Hexagonal CsPbSb from first principles

CsPbSb was modelled from KPbSb (P63mc; itself a constructed crystal) by replacing K by Cs.

We optimised the atoms and lattice with plane-wave r2SCAN in our DFT code, keeping the symmetry. We then ran the hybrid HSE06 (our DFT code) on the result. For comparison we relaxed it with PBEsol (our DFT code).

Computing times, on virtual CPUs of a shared AMD EPYC server
Method | k-points | One run
r2SCAN (our DFT code) | 7×7×2 | 38 s on 1 CPU
PBEsol (our DFT code) | 7×7×2 | 19 s on 1 CPU
MGGAC (VASP) | 7×7×2 | not given
LAK (VASP) | 7×7×2 | not given
r2SCANh (VASP) | 4×4×1 | not given
HSE06 (our DFT code) | 4×4×1 | 33 s on 1 CPU
One run is the wall time to compute the 6-atom cell from scratch, at fixed geometry with those k-points, plus any analysis of its bands, orbitals and charges, which differs between methods.

Spin-orbit coupling is left out of the properties listed below, though the crystal holds Pb and Sb. For the thermal conductivity, force constants were fitted to randomly displaced supercells, with k-meshes of their own, for the phonons' Boltzmann equation with three-phonon, four-phonon and isotope scattering. The crystal is perfect, ordered and at its 0 K volume, and conduction and scattering by electrons are left out. With r2SCAN or PBEsol, half of about 90 measured crystals came within a fifth and nine in ten within a factor of 2, not counting the softest and most anharmonic, for which no value is given. Heat that tunnels between modes is added, by Wigner's formula. A learned potential lacks long-range dipole forces, and is typically 10 to 25% from DFT.

Property | Method and value
Band gap (eV) | r2SCAN gives 0.60, HSE06 gives 0.71, PBEsol gives 0.52
Formation energy (eV/atom) | r2SCAN gives −0.463, PBEsol gives −0.318
Volume per atom (Å³) | r2SCAN gives 43.80, PBEsol gives 41.92
Mean lattice thermal conductivity at 300 K (W/(m K)) | r2SCAN gives 0.99

In r2SCAN the gap is indirect; the valence edge is mainly Sb p; the conduction edge is mainly Pb p and Sb p. The machine-learned potential PET-MAD-S 1.6+D3(BJ) disagrees on the mean lattice thermal conductivity at 300 K, giving 1.25 W/(m K).

At 0 K, r2SCAN finds no imaginary vibration at the zone centre.

The crystal is hexagonal, P63mc (No. 186), with a = 4.660 Å, c = 13.972 Å. Its sites are Cs 2b (1/3, 2/3, 0.0018); Sb 2b (1/3, 2/3, 0.3142); Pb 2a (0, 0, 0.2142).